Relaxed structures from a DFT study of interstitial Na at the prismatic stacking fault on (11-20) in GaN (P63mc)

They can include metastable forms and reference structures, such as a clean host or a free molecule. Learned potentials proposed many of the starting structures, and made any amorphous part.

A guest at one site (Ga120N120Na, charge +1), relaxed in r2SCAN:
241
Lattice="10.3685 0 0 0 11.0286 0 -2.5921 0 24.0629" pbc="T T T"
Ga 0.001 0.918 0.734
N 3.233 0.918 0.734
Ga 5.186 0.918 0.734
N 8.418 0.918 0.732
N 0.641 4.595 0.732
Ga 2.594 4.594 0.735
N 5.826 4.595 0.733
Ga 7.778 4.595 0.733
Ga 0.001 6.431 0.733
N 3.234 6.43 0.735
Ga 5.186 6.431 0.735
N 8.418 6.431 0.732
N 0.641 10.11 0.73
Ga 2.594 10.11 0.737
N 5.826 10.11 0.733
Ga 7.778 10.11 0.732
N 0.641 1.839 2.323
Ga 2.593 1.84 2.322
N 5.825 1.839 2.322
Ga 7.777 1.839 2.32
Ga 0.001 3.675 2.322
N 3.233 3.676 2.324
Ga 5.185 3.675 2.322
N 8.417 3.676 2.323
N 0.641 7.353 2.321
Ga 2.594 7.353 2.322
N 5.825 7.353 2.323
Ga 7.777 7.353 2.32
Ga 0.001 9.189 2.316
N 3.234 9.189 2.323
Ga 5.186 9.189 2.321
N 8.417 9.19 2.32
Ga 0 0.919 3.909
N 3.231 0.921 3.914
Ga 5.184 0.919 3.909
N 8.416 0.92 3.912
N 0.64 4.595 3.913
Ga 2.592 4.598 3.91
N 5.824 4.595 3.913
Ga 7.776 4.598 3.909
Ga 0 6.431 3.906
N 3.232 6.434 3.913
Ga 5.185 6.432 3.909
N 8.416 6.434 3.911
N 0.641 10.112 3.903
Ga 2.593 10.113 3.906
N 5.824 10.111 3.911
Ga 7.776 10.112 3.905
N 0.638 1.838 5.505
Ga 2.59 1.845 5.498
N 5.822 1.838 5.503
Ga 7.774 1.844 5.495
Ga -0.002 3.674 5.499
N 3.23 3.681 5.506
Ga 5.183 3.675 5.5
N 8.414 3.68 5.505
N 0.639 7.351 5.499
Ga 2.592 7.357 5.496
N 5.823 7.352 5.504
Ga 7.775 7.356 5.496
Ga -0.001 9.188 5.481
N 3.232 9.194 5.499
Ga 5.184 9.188 5.494
N 8.415 9.193 5.498
Ga -0.007 0.915 7.084
N 3.225 0.933 7.097
Ga 5.176 0.913 7.08
N 8.412 0.93 7.091
N 0.636 4.585 7.096
Ga 2.587 4.608 7.084
N 5.82 4.589 7.096
Ga 7.77 4.608 7.082
Ga -0.005 6.416 7.072
N 3.229 6.441 7.091
Ga 5.179 6.422 7.082
N 8.414 6.441 7.091
N 0.639 10.112 7.068
Ga 2.589 10.127 7.07
N 5.822 10.108 7.088
Ga 7.769 10.126 7.071
Ga -0.007 9.166 8.623
N 0.635 1.832 8.69
N 5.826 1.839 8.674
Ga 2.58 1.864 8.684
Ga 7.769 1.862 8.67
Ga -0.003 3.662 8.69
N 3.234 3.685 8.68
Ga 5.179 3.665 8.686
N 8.422 3.682 8.677
N 0.647 7.353 8.657
Ga 2.593 7.375 8.676
N 5.832 7.35 8.673
Ga 7.773 7.371 8.677
N 3.247 9.195 8.655
Ga 5.186 9.171 8.67
N 8.42 9.198 8.663
Ga 5.167 0.938 10.219
N 3.233 0.982 10.244
N 8.419 0.968 10.23
N 5.837 4.546 10.244
N 0.654 4.56 10.242
Ga 2.598 4.595 10.233
Ga 7.777 4.589 10.228
Ga -0.002 6.463 10.21
N 3.244 6.505 10.24
Ga 5.186 6.457 10.233
N 8.427 6.496 10.24
N 0.693 10.056 10.157
Ga 2.64 10.106 10.207
N 5.818 10.061 10.238
Ga 7.757 10.083 10.22
Ga -0.002 0.943 10.261
Ga 0.068 9.818 11.894
Ga 7.709 1.027 12.012
N 8.439 9.958 12.036
Ga 2.57 0.93 12.09
N 0.627 0.954 12.104
N 5.803 0.988 12.084
N 8.429 4.543 12.088
Ga -0.003 4.642 12.075
N 3.25 4.562 12.085
Ga 5.19 4.594 12.088
Ga 7.774 6.448 12.085
N 0.647 6.55 12.073
Ga 2.594 6.468 12.084
N 5.835 6.502 12.089
N 3.227 10.051 12.086
Ga 5.171 10.092 12.083
Ga 5.158 1.869 13.647
N 8.419 1.864 13.641
Ga 0.088 2.041 13.614
Ga 2.629 3.697 13.647
Ga 7.759 3.684 13.649
Ga 5.166 7.36 13.649
Ga 7.72 9.099 13.631
Na -0.91 11.019 13.599
N 3.212 1.844 13.657
N 5.817 3.69 13.66
N 0.682 3.803 13.659
N 3.226 7.349 13.665
N 8.416 7.315 13.671
Ga -0.009 7.359 13.672
N 0.626 9.198 13.664
Ga 2.585 9.172 13.651
N 5.801 9.197 13.658
N 0.609 0.924 15.221
N 5.791 0.932 15.243
N 5.817 6.445 15.247
Ga 2.575 0.914 15.252
Ga 7.718 0.938 15.297
Ga -0.013 4.636 15.283
N 3.232 4.595 15.257
Ga 5.179 4.611 15.261
N 8.409 4.584 15.254
Ga 2.59 6.428 15.262
Ga 7.763 6.414 15.268
N 0.636 6.458 15.268
N 3.206 10.1 15.253
Ga 5.162 10.119 15.257
N 8.417 10.088 15.257
Ga 0.077 10.04 15.415
Ga -0.008 1.839 16.84
N 3.215 1.834 16.837
N 8.405 1.84 16.848
N 0.632 3.676 16.837
Ga 2.587 3.675 16.847
N 5.817 3.678 16.839
N 3.237 7.339 16.847
Ga 5.187 7.349 16.849
N 8.411 7.347 16.846
N 5.812 9.195 16.838
Ga 5.165 1.846 16.853
Ga 7.768 3.679 16.854
Ga -0.008 7.325 16.88
N 0.676 9.147 16.932
Ga 2.632 9.174 16.874
Ga 7.762 9.182 16.853
N 0.633 0.917 18.428
Ga 2.588 0.917 18.441
N 5.82 0.922 18.43
Ga 7.771 0.916 18.448
N -1.955 4.592 18.437
Ga -0.003 4.583 18.449
N 3.229 4.588 18.434
Ga 5.181 4.595 18.441
Ga 2.594 6.424 18.447
N 5.823 6.432 18.435
Ga 7.773 6.428 18.448
N -1.956 10.106 18.435
N 3.238 10.112 18.447
Ga 5.188 10.113 18.446
N 0.641 6.416 18.452
Ga -0.006 10.112 18.488
N -1.953 1.836 20.026
Ga -0.001 1.835 20.033
N 3.229 1.835 20.023
Ga 5.182 1.838 20.031
N 0.64 3.668 20.029
Ga 2.592 3.672 20.032
N 5.822 3.674 20.024
Ga 7.774 3.673 20.033
Ga 0.001 7.346 20.042
N 3.232 7.35 20.026
N -1.951 7.35 20.027
Ga 5.185 7.351 20.032
N 0.642 9.183 20.047
Ga 2.595 9.186 20.04
N 5.825 9.188 20.025
Ga 7.775 9.185 20.036
N 0.64 0.915 21.616
Ga 2.593 0.916 21.621
N 5.824 0.917 21.614
Ga 7.776 0.917 21.622
N -1.952 4.593 21.615
Ga 0.001 4.591 21.623
N 3.233 4.593 21.615
Ga 5.185 4.594 21.62
N 0.642 6.427 21.622
Ga 2.594 6.429 21.623
N 5.825 6.431 21.615
Ga 7.777 6.43 21.622
N -1.952 10.109 21.616
Ga 0 10.108 21.635
N 3.234 10.109 21.62
Ga 5.186 10.109 21.621
N -1.951 1.838 23.205
Ga 0.001 1.837 23.21
N 3.233 1.837 23.205
Ga 5.185 1.838 23.208
N 0.641 3.673 23.208
Ga 2.594 3.674 23.209
N 5.825 3.674 23.205
Ga 7.777 3.674 23.209
Ga 0.002 7.35 23.213
N -1.951 7.352 23.206
N 3.234 7.351 23.206
Ga 5.186 7.351 23.208
N 0.642 9.186 23.213
Ga 2.594 9.188 23.212
N 5.825 9.188 23.205
Ga 7.777 9.188 23.209

A guest at one site (Ga120N120Na, charge +1), relaxed in r2SCAN:
241
Lattice="10.3685 0 0 0 11.0286 0 -2.5921 0 24.0629" pbc="T T T"
Ga 0 0.924 0.718
N 3.233 0.924 0.72
Ga 5.186 0.927 0.718
N 8.416 0.927 0.725
N 0.64 4.601 0.723
Ga 2.593 4.602 0.717
N 5.825 4.604 0.72
Ga 7.777 4.605 0.718
Ga 0 6.438 0.717
N 3.233 6.439 0.721
Ga 5.186 6.441 0.718
N 8.416 6.442 0.725
N 0.64 10.115 0.727
Ga 2.593 10.116 0.717
N 5.825 10.118 0.721
Ga 7.778 10.119 0.719
N 0.639 1.843 2.313
Ga 2.592 1.848 2.3
N 5.824 1.852 2.311
Ga 7.776 1.852 2.308
Ga -0.001 3.682 2.308
N 3.231 3.684 2.314
Ga 5.184 3.689 2.307
N 8.416 3.689 2.316
N 0.64 7.358 2.312
Ga 2.592 7.36 2.302
N 5.823 7.366 2.311
Ga 7.776 7.366 2.308
Ga 0 9.195 2.313
N 3.231 9.198 2.314
Ga 5.185 9.202 2.307
N 8.416 9.203 2.318
Ga -0.005 0.921 3.894
N 3.232 0.928 3.896
Ga 5.186 0.937 3.896
N 8.412 0.938 3.909
N 0.637 4.598 3.909
Ga 2.59 4.605 3.897
N 5.821 4.614 3.901
Ga 7.774 4.615 3.897
Ga -0.004 6.438 3.894
N 3.23 6.442 3.9
Ga 5.184 6.451 3.897
N 8.413 6.453 3.909
N 0.638 10.112 3.918
Ga 2.59 10.122 3.892
N 5.823 10.129 3.901
Ga 7.776 10.13 3.899
N 0.632 1.822 5.497
Ga 2.585 1.849 5.463
N 5.82 1.866 5.491
Ga 7.77 1.868 5.489
Ga -0.005 3.66 5.481
N 3.224 3.687 5.503
Ga 5.179 3.702 5.488
N 8.414 3.703 5.499
N 0.631 7.351 5.497
Ga 2.584 7.37 5.469
N 5.822 7.384 5.489
Ga 7.771 7.386 5.488
Ga -0.003 9.189 5.499
N 3.228 9.204 5.493
Ga 5.185 9.216 5.486
N 8.416 9.224 5.507
Ga -0.039 0.906 7.082
N 3.251 0.919 7.064
Ga 5.208 0.95 7.082
N 8.387 0.968 7.106
N 0.641 4.583 7.076
Ga 2.586 4.646 7.07
N 5.822 4.633 7.073
Ga 7.767 4.645 7.07
Ga -0.042 6.393 7.056
N 3.258 6.451 7.052
Ga 5.207 6.47 7.079
N 8.386 6.485 7.099
N 0.643 10.098 7.139
Ga 2.606 10.104 7.074
N 5.808 10.138 7.084
Ga 7.757 10.157 7.078
Ga 2.627 1.977 8.509
N 0.668 1.791 8.625
N 0.645 7.22 8.619
Ga 2.574 7.305 8.598
Ga -0.019 9.064 8.633
N 5.816 1.919 8.671
Ga 7.758 1.934 8.692
Ga 0.03 3.689 8.651
N 3.22 3.794 8.673
Ga 5.171 3.757 8.676
N 8.448 3.76 8.672
N 5.815 7.419 8.681
Ga 7.753 7.424 8.702
N 3.183 9.218 8.705
Ga 5.14 9.248 8.686
N 8.427 9.256 8.677
Na 1.655 10.956 9.6
N 5.833 4.664 10.213
Ga 7.805 4.69 10.221
N 5.816 10.194 10.201
Ga 7.791 10.209 10.215
Ga 5.149 1.11 10.283
N 8.444 1.147 10.296
Ga 5.18 6.59 10.291
N 8.457 6.632 10.297
N 3.246 1.63 10.399
N 3.278 7.062 10.434
Ga -0.099 1.783 10.49
Ga 2.603 3.587 10.537
N 0.622 3.651 10.529
Ga -0.03 7.138 10.458
N 0.651 9.08 10.529
Ga 2.677 8.901 10.63
N 0.654 0.853 12.015
Ga 2.611 0.857 12.068
N 5.819 1.009 12.115
Ga 7.75 0.963 12.126
N 3.275 4.493 12.073
Ga -0.043 4.555 12.084
Ga 5.234 4.606 12.079
N 8.389 4.573 12.081
Ga 2.589 6.306 12.068
N 0.652 6.366 12.073
N 5.833 6.511 12.123
Ga 7.763 6.475 12.129
Ga -0.043 10.042 12.057
N 3.264 10.028 12.059
Ga 5.23 10.134 12.072
N 8.387 10.093 12.068
Ga 0.022 1.803 13.644
N 3.213 1.79 13.648
Ga 7.773 3.664 13.645
N 3.207 7.306 13.633
N 5.821 9.207 13.64
Ga 7.769 9.181 13.638
N 8.442 1.843 13.662
Ga 5.161 1.87 13.671
N 0.639 3.641 13.657
Ga 2.585 3.627 13.677
N 5.826 3.688 13.65
Ga 0.02 7.331 13.657
Ga 5.155 7.383 13.663
N 8.441 7.364 13.666
Ga 2.583 9.148 13.677
N 0.637 9.17 13.655
N 0.638 0.894 15.236
N 5.822 0.932 15.242
Ga -0.006 4.573 15.248
N 3.232 4.572 15.238
Ga 5.185 4.613 15.248
N 8.411 4.59 15.234
N 0.638 6.409 15.243
N 5.819 6.449 15.24
Ga -0.01 10.089 15.247
N 3.233 10.084 15.24
Ga 5.186 10.124 15.246
N 8.408 10.103 15.231
Ga 2.586 0.887 15.257
Ga 7.775 0.911 15.251
Ga 2.587 6.407 15.25
Ga 7.773 6.427 15.251
Ga -0.001 1.827 16.832
N 3.231 1.825 16.828
Ga 5.185 1.841 16.84
N 8.416 1.835 16.829
N 0.639 3.662 16.833
Ga 2.591 3.662 16.841
N 5.823 3.68 16.827
Ga 7.776 3.673 16.833
Ga -0.001 7.34 16.836
N 3.231 7.339 16.827
N 8.415 7.349 16.83
Ga 5.184 7.356 16.839
N 0.638 9.177 16.832
Ga 2.59 9.174 16.842
N 5.823 9.194 16.825
Ga 7.776 9.186 16.832
N 0.64 0.911 18.419
Ga 2.592 0.911 18.427
N 5.825 0.92 18.423
Ga 7.778 0.916 18.426
N -1.953 4.593 18.419
Ga 0 4.588 18.425
N 3.233 4.589 18.42
Ga 5.186 4.597 18.425
N 0.64 6.425 18.422
Ga 2.592 6.425 18.427
N 5.824 6.434 18.423
Ga 7.777 6.43 18.426
N -1.953 10.107 18.418
Ga 0 10.102 18.425
N 3.233 10.103 18.42
Ga 5.186 10.111 18.424
N -1.951 1.838 20.011
Ga 0.002 1.835 20.012
N 3.233 1.836 20.011
Ga 5.186 1.84 20.016
N 0.641 3.672 20.013
Ga 2.594 3.673 20.016
N 5.825 3.677 20.012
Ga 7.778 3.675 20.014
Ga 0.002 7.35 20.014
N -1.951 7.352 20.012
N 3.233 7.35 20.011
Ga 5.186 7.354 20.016
N 0.641 9.187 20.013
Ga 2.594 9.187 20.016
N 5.825 9.191 20.012
Ga 7.778 9.19 20.014
N 0.641 0.919 21.602
Ga 2.594 0.92 21.604
N 5.826 0.921 21.605
Ga 7.778 0.92 21.603
N -1.951 4.597 21.602
Ga 0.002 4.596 21.603
N 3.234 4.597 21.602
Ga 5.186 4.599 21.603
N 0.641 6.433 21.603
Ga 2.594 6.434 21.604
N 5.825 6.436 21.605
Ga 7.778 6.435 21.603
N -1.951 10.111 21.603
Ga 0.002 10.11 21.603
N 3.234 10.111 21.602
Ga 5.186 10.113 21.603
N -1.951 1.842 23.193
Ga 0.002 1.842 23.189
N 3.233 1.843 23.193
Ga 5.186 1.844 23.193
N 0.641 3.679 23.195
Ga 2.594 3.68 23.192
N 5.825 3.681 23.196
Ga 7.778 3.679 23.192
N -1.951 7.357 23.194
Ga 0.002 7.356 23.19
N 3.233 7.358 23.193
Ga 5.186 7.358 23.193
N 0.641 9.193 23.195
Ga 2.594 9.195 23.192
N 5.825 9.196 23.196
Ga 7.778 9.194 23.194

A guest at one site (Ga120N120Na, charge +1), relaxed in r2SCAN:
241
Lattice="10.3685 0 0 0 11.0286 0 -2.5921 0 24.0629" pbc="T T T"
Ga 0.005 0.915 0.739
N 3.238 0.914 0.743
Ga 5.19 0.916 0.741
N 8.422 0.916 0.735
N 0.645 4.595 0.736
Ga 2.597 4.594 0.74
N 5.829 4.594 0.735
Ga 7.781 4.595 0.737
Ga 0.005 6.431 0.737
N 3.237 6.43 0.735
Ga 5.19 6.431 0.737
N 8.421 6.431 0.732
N 0.645 10.108 0.734
Ga 2.598 10.107 0.741
N 5.83 10.108 0.735
Ga 7.782 10.108 0.736
N 0.646 1.837 2.323
Ga 2.598 1.837 2.329
N 5.83 1.837 2.326
Ga 7.782 1.837 2.325
Ga 0.006 3.673 2.326
N 3.238 3.673 2.325
Ga 5.19 3.673 2.326
N 8.422 3.674 2.323
N 0.646 7.35 2.323
Ga 2.598 7.35 2.326
N 5.83 7.35 2.324
Ga 7.782 7.351 2.324
Ga 0.006 9.186 2.323
N 3.238 9.186 2.325
Ga 5.19 9.186 2.325
N 8.422 9.187 2.322
Ga 0.005 0.913 3.908
N 3.239 0.915 3.914
Ga 5.19 0.914 3.912
N 8.422 0.916 3.912
N 0.645 4.592 3.914
Ga 2.598 4.594 3.914
N 5.83 4.592 3.914
Ga 7.782 4.595 3.912
Ga 0.005 6.428 3.911
N 3.238 6.43 3.913
Ga 5.19 6.429 3.912
N 8.422 6.431 3.912
N 0.646 10.106 3.91
Ga 2.598 10.108 3.912
N 5.83 10.106 3.913
Ga 7.782 10.108 3.91
N 0.647 1.833 5.497
Ga 2.599 1.838 5.499
N 5.83 1.834 5.503
Ga 7.782 1.839 5.498
Ga 0.005 3.668 5.5
N 3.237 3.675 5.506
Ga 5.19 3.67 5.502
N 8.421 3.675 5.503
N 0.645 7.345 5.503
N 5.829 7.347 5.504
Ga 2.598 7.352 5.5
Ga 7.781 7.353 5.498
Ga 0.006 9.182 5.494
N 3.238 9.188 5.503
Ga 5.19 9.184 5.5
N 8.422 9.189 5.501
Ga 0.003 0.903 7.069
N 3.238 0.923 7.09
Ga 5.187 0.905 7.081
N 8.422 0.924 7.09
N 0.643 4.58 7.095
Ga 2.593 4.603 7.085
N 5.827 4.584 7.095
Ga 7.777 4.603 7.082
Ga 0.001 6.412 7.078
N 3.236 6.435 7.092
Ga 5.185 6.417 7.082
N 8.419 6.436 7.09
N 0.646 10.098 7.085
Ga 2.596 10.118 7.08
N 5.829 10.101 7.092
Ga 7.778 10.12 7.078
N 0.658 1.832 8.656
N 5.841 1.835 8.67
Ga 2.601 1.855 8.676
Ga 7.783 1.857 8.677
Ga 0.003 3.655 8.687
N 3.243 3.68 8.679
Ga 5.187 3.657 8.686
N 8.429 3.68 8.675
N 0.655 7.335 8.667
N 5.837 7.345 8.672
Ga 2.597 7.365 8.679
Ga 7.779 7.369 8.675
Ga 0.004 9.152 8.66
N 3.249 9.187 8.666
Ga 5.191 9.168 8.679
N 8.431 9.189 8.663
Ga 0.009 0.899 10.176
Ga 5.204 0.924 10.218
N 3.267 0.961 10.22
N 8.44 0.966 10.23
N 0.654 4.538 10.249
N 5.838 4.541 10.243
Ga 2.596 4.583 10.233
Ga 7.779 4.592 10.22
Ga 0.007 6.448 10.227
N 3.248 6.491 10.243
Ga 5.19 6.453 10.229
N 8.435 6.498 10.237
N 0.663 10.024 10.215
N 5.851 10.047 10.238
Ga 2.607 10.083 10.22
Ga 7.789 10.084 10.22
N 0.718 0.935 11.994
Ga 0.011 10.066 12.047
Ga 2.657 0.925 12.06
Ga 7.772 0.924 12.066
N 5.834 0.975 12.083
N 3.235 4.546 12.092
Ga 0.003 4.595 12.09
Ga 5.172 4.593 12.079
N 8.43 4.555 12.072
N 0.654 6.501 12.09
Ga 2.598 6.458 12.085
N 5.84 6.495 12.086
Ga 7.781 6.466 12.076
N 3.26 10.046 12.077
N 8.44 10.05 12.079
Ga 5.199 10.087 12.079
Ga 0.082 1.786 13.472
N 8.427 1.824 13.623
Ga 5.172 1.856 13.633
Ga 2.585 3.668 13.642
Ga 7.717 3.695 13.579
Ga -0.003 7.418 13.617
N 3.247 7.363 13.647
Ga 5.188 7.381 13.633
N 0.65 9.231 13.646
Ga 2.595 9.186 13.634
Ga 7.776 9.174 13.632
N 3.225 1.836 13.652
N 0.622 3.685 13.675
N 5.802 3.689 13.656
N 8.425 7.354 13.653
N 5.835 9.205 13.658
Ga 7.717 0.847 15.25
Ga 2.582 0.913 15.247
N 5.794 0.931 15.243
N 0.616 0.961 15.243
N 3.208 4.602 15.245
Ga 5.164 4.621 15.248
N 8.411 4.629 15.247
Ga 2.632 6.465 15.247
N 5.809 6.453 15.243
Ga 7.757 6.45 15.247
N 0.679 6.565 15.243
Ga -0.006 10.138 15.245
N 3.219 10.108 15.242
Ga 5.166 10.113 15.246
N 8.411 10.087 15.242
Na -0.934 2.763 15.252
Ga 0.082 4.805 15.251
N 3.209 1.835 16.845
Ga 5.168 1.841 16.848
N 0.615 3.68 16.823
Ga 2.585 3.683 16.844
N 5.791 3.687 16.84
N 3.236 7.365 16.847
Ga 5.187 7.365 16.847
N 8.414 7.357 16.84
N 0.637 9.23 16.845
Ga 2.593 9.201 16.845
N 5.823 9.203 16.834
Ga 7.773 9.19 16.849
N 8.414 1.822 16.869
Ga 7.716 3.715 16.903
Ga -0.005 7.402 16.864
Ga 0.096 1.752 17.009
N 5.812 0.924 18.435
Ga -0.005 4.602 18.44
N 3.218 4.598 18.433
Ga 5.167 4.607 18.449
N 0.635 6.441 18.426
Ga 2.59 6.44 18.437
N 5.821 6.439 18.431
Ga 7.773 6.447 18.445
N -1.954 10.109 18.439
N 3.241 10.1 18.439
Ga 5.191 10.106 18.441
N 0.683 0.875 18.536
Ga 2.638 0.907 18.469
Ga 7.763 0.913 18.458
N -1.959 4.608 18.453
Ga -0.004 10.084 18.47
N -1.953 1.839 20.034
N 3.241 1.845 20.041
Ga 5.191 1.844 20.041
N 0.636 3.677 20.023
Ga 2.591 3.678 20.035
N 5.823 3.681 20.024
Ga 7.774 3.679 20.047
Ga 0.001 7.343 20.04
N 3.233 7.349 20.026
N -1.951 7.354 20.03
Ga 5.185 7.354 20.033
N 0.644 9.175 20.041
Ga 2.598 9.185 20.037
N 5.827 9.19 20.026
Ga 7.777 9.189 20.04
Ga -0.003 1.844 20.084
N 0.646 0.913 21.642
Ga 2.599 0.917 21.633
N 5.829 0.918 21.619
Ga 7.779 0.916 21.632
N -1.95 4.596 21.623
Ga 0.002 4.595 21.629
N 3.233 4.594 21.618
Ga 5.185 4.597 21.625
N 0.643 6.427 21.62
Ga 2.596 6.431 21.624
N 5.826 6.433 21.615
Ga 7.777 6.433 21.625
N -1.947 10.11 21.619
Ga 0.004 10.105 21.633
N 3.236 10.109 21.618
Ga 5.188 10.109 21.623
N -1.948 1.838 23.212
Ga 0.004 1.837 23.229
N 3.238 1.838 23.213
Ga 5.189 1.838 23.215
N 0.644 3.673 23.209
Ga 2.597 3.674 23.214
N 5.828 3.675 23.206
Ga 7.78 3.674 23.217
Ga 0.004 7.35 23.214
N -1.948 7.352 23.207
N 3.236 7.351 23.207
Ga 5.188 7.352 23.211
N 0.645 9.185 23.212
Ga 2.597 9.187 23.213
N 5.829 9.189 23.206
Ga 7.781 9.188 23.213

A guest at one site (Ga120N120Na, charge +1), relaxed in r2SCAN:
241
Lattice="10.3685 0 0 0 11.0286 0 -2.5921 0 24.0629" pbc="T T T"
Ga 0 0.925 0.737
N 3.233 0.925 0.736
Ga 5.185 0.925 0.739
N 8.417 0.925 0.734
N 0.641 4.603 0.734
Ga 2.592 4.604 0.739
N 5.826 4.605 0.742
Ga 7.778 4.604 0.741
Ga 0.001 6.44 0.736
N 3.233 6.44 0.733
Ga 5.185 6.441 0.74
N 8.417 6.44 0.734
N 0.64 10.117 0.732
Ga 2.593 10.117 0.737
N 5.825 10.118 0.734
Ga 7.777 10.117 0.737
N 0.641 1.846 2.323
Ga 2.593 1.846 2.326
N 5.825 1.846 2.325
Ga 7.778 1.846 2.325
Ga 0.001 3.682 2.324
N 3.234 3.682 2.323
Ga 5.186 3.683 2.329
N 8.418 3.682 2.325
N 0.641 7.361 2.322
Ga 2.593 7.362 2.323
N 5.826 7.362 2.325
Ga 7.778 7.361 2.324
Ga 0.001 9.197 2.323
N 3.233 9.198 2.323
Ga 5.186 9.198 2.325
N 8.418 9.198 2.323
Ga 0.001 0.925 3.911
N 3.233 0.927 3.914
Ga 5.185 0.925 3.913
N 8.417 0.927 3.914
N 0.641 4.603 3.911
Ga 2.593 4.606 3.908
N 5.826 4.604 3.914
Ga 7.778 4.605 3.912
Ga 0.001 6.44 3.909
N 3.234 6.442 3.91
Ga 5.186 6.44 3.911
N 8.418 6.442 3.913
N 0.641 10.117 3.911
Ga 2.593 10.12 3.91
N 5.825 10.118 3.913
Ga 7.778 10.119 3.912
N 0.64 1.844 5.503
N 5.825 1.844 5.505
Ga 7.777 1.849 5.501
Ga 2.593 1.851 5.5
Ga 0.001 3.68 5.497
N 3.234 3.686 5.496
Ga 5.186 3.681 5.498
N 8.418 3.685 5.503
N 0.641 7.359 5.501
Ga 2.593 7.366 5.494
N 5.825 7.36 5.502
Ga 7.778 7.364 5.499
Ga 0 9.195 5.498
N 3.232 9.203 5.502
Ga 5.185 9.196 5.5
N 8.417 9.201 5.504
Ga -0.004 0.916 7.081
N 3.23 0.939 7.095
Ga 5.18 0.916 7.084
N 8.414 0.935 7.095
N 0.641 4.595 7.089
Ga 2.59 4.616 7.069
N 5.825 4.596 7.089
Ga 7.775 4.614 7.08
Ga -0.003 6.427 7.077
N 3.233 6.45 7.084
Ga 5.183 6.43 7.079
N 8.416 6.447 7.091
N 0.638 10.112 7.09
Ga 2.588 10.136 7.078
N 5.823 10.113 7.092
Ga 7.773 10.131 7.082
N 0.647 1.839 8.675
N 5.83 1.839 8.679
Ga 2.59 1.864 8.686
Ga 7.774 1.862 8.685
Ga 0.001 3.663 8.676
N 3.244 3.687 8.655
Ga 5.188 3.664 8.675
N 8.428 3.684 8.669
N 0.649 7.358 8.663
Ga 2.591 7.395 8.66
N 5.836 7.361 8.666
Ga 7.778 7.379 8.678
Ga -0.003 9.179 8.675
N 3.241 9.213 8.666
Ga 5.184 9.183 8.679
N 8.424 9.202 8.671
Ga -0.003 0.927 10.22
Ga 5.182 0.936 10.232
N 3.241 0.981 10.249
N 8.424 0.978 10.243
N 0.658 4.553 10.23
Ga 2.596 4.62 10.175
N 5.854 4.558 10.219
Ga 7.791 4.595 10.217
Ga 0.008 6.464 10.22
N 3.249 6.523 10.215
Ga 5.193 6.465 10.22
N 8.437 6.501 10.238
N 0.653 10.05 10.237
Ga 2.594 10.1 10.226
N 5.835 10.057 10.243
Ga 7.777 10.095 10.228
N 3.304 4.584 11.994
Ga 2.598 6.482 12.047
Ga 2.589 0.924 12.089
Ga 7.758 0.926 12.079
N 0.648 0.964 12.072
N 5.821 0.973 12.092
N 8.42 4.543 12.083
Ga -0.01 4.595 12.065
Ga 5.243 4.594 12.06
N 0.657 6.498 12.079
N 5.847 6.501 12.077
Ga 7.786 6.461 12.079
N 3.24 10.047 12.09
Ga -0.001 10.081 12.076
Ga 5.184 10.089 12.085
N 8.427 10.053 12.086
Ga 2.668 3.733 13.471
Ga -0.065 1.824 13.579
Ga 5.17 1.851 13.641
N 0.644 3.695 13.623
Ga 7.758 3.663 13.633
N 3.236 7.316 13.646
Ga -0.007 7.373 13.631
Ga 5.181 7.362 13.634
Ga 2.583 9.13 13.616
N 5.833 9.184 13.647
Ga 7.774 9.167 13.633
N 3.208 1.834 13.675
N 8.388 1.83 13.655
N 5.81 3.683 13.652
N 8.421 7.343 13.657
N 0.642 9.194 13.653
N 0.628 0.89 15.246
N 5.794 0.917 15.245
Ga 7.75 0.898 15.248
N 3.202 4.558 15.243
Ga 5.167 4.606 15.246
N 8.38 4.588 15.243
Ga -0.066 4.673 15.249
Ga 2.58 6.41 15.244
N 5.804 6.44 15.242
Ga 7.752 6.435 15.246
N 0.629 6.461 15.242
N 3.265 9.982 15.243
Ga -0.026 10.097 15.247
Ga 5.218 10.082 15.247
N 8.395 10.094 15.242
Ga 2.668 0.714 15.251
Na 1.651 2.756 15.252
N 3.201 1.839 16.822
Ga 5.171 1.836 16.844
N 8.377 1.832 16.839
N 5.795 3.684 16.844
Ga 7.754 3.678 16.848
N 3.223 7.317 16.844
Ga 5.179 7.346 16.845
N 8.409 7.345 16.834
Ga -0.009 7.357 16.848
N 0.631 9.191 16.84
N 5.822 9.182 16.846
Ga 7.773 9.182 16.847
Ga -0.067 1.804 16.903
N 0.631 3.697 16.868
Ga 2.581 9.145 16.864
Ga 2.682 3.767 17.008
Ga 2.581 0.917 18.439
N 5.804 0.921 18.433
Ga 7.753 0.912 18.449
N -1.97 4.595 18.435
N 0.633 6.439 18.439
N 5.828 6.448 18.438
Ga 7.777 6.442 18.44
N -1.961 10.109 18.431
Ga -0.009 10.1 18.445
N 3.221 10.106 18.425
Ga 5.176 10.107 18.437
N 0.627 0.911 18.453
Ga -0.02 4.606 18.457
N 3.27 4.644 18.535
Ga 5.224 4.613 18.469
Ga 2.582 6.464 18.469
N -1.959 1.838 20.023
Ga -0.008 1.841 20.047
N 3.223 1.842 20.023
Ga 5.178 1.841 20.035
N 0.634 3.68 20.033
N 5.828 3.674 20.041
Ga 7.777 3.675 20.041
N -1.955 7.358 20.025
Ga -0.005 7.359 20.039
N 3.231 7.372 20.04
Ga 5.184 7.363 20.037
N 0.636 9.194 20.029
Ga 2.588 9.204 20.04
N 5.819 9.199 20.025
Ga 7.772 9.194 20.032
Ga 2.583 3.675 20.084
N 0.638 0.923 21.623
Ga 2.589 0.924 21.628
N 5.82 0.925 21.617
Ga 7.773 0.922 21.625
N -1.953 4.601 21.619
Ga -0.003 4.603 21.632
N 3.233 4.606 21.641
Ga 5.186 4.602 21.633
N 0.64 6.438 21.619
Ga 2.592 6.443 21.633
N 5.823 6.439 21.617
Ga 7.775 6.438 21.623
N -1.956 10.115 21.615
Ga -0.004 10.115 21.625
N 3.231 10.12 21.619
Ga 5.183 10.117 21.623
N -1.953 1.845 23.206
Ga -0.001 1.845 23.216
N 3.232 1.847 23.209
Ga 5.184 1.845 23.213
N 0.64 3.681 23.211
Ga 2.591 3.682 23.229
N 5.825 3.681 23.212
Ga 7.777 3.681 23.214
N -1.953 7.359 23.205
Ga 0 7.36 23.213
N 3.233 7.363 23.212
Ga 5.185 7.361 23.213
N 0.639 9.196 23.207
Ga 2.592 9.198 23.214
N 5.824 9.197 23.206
Ga 7.776 9.196 23.211
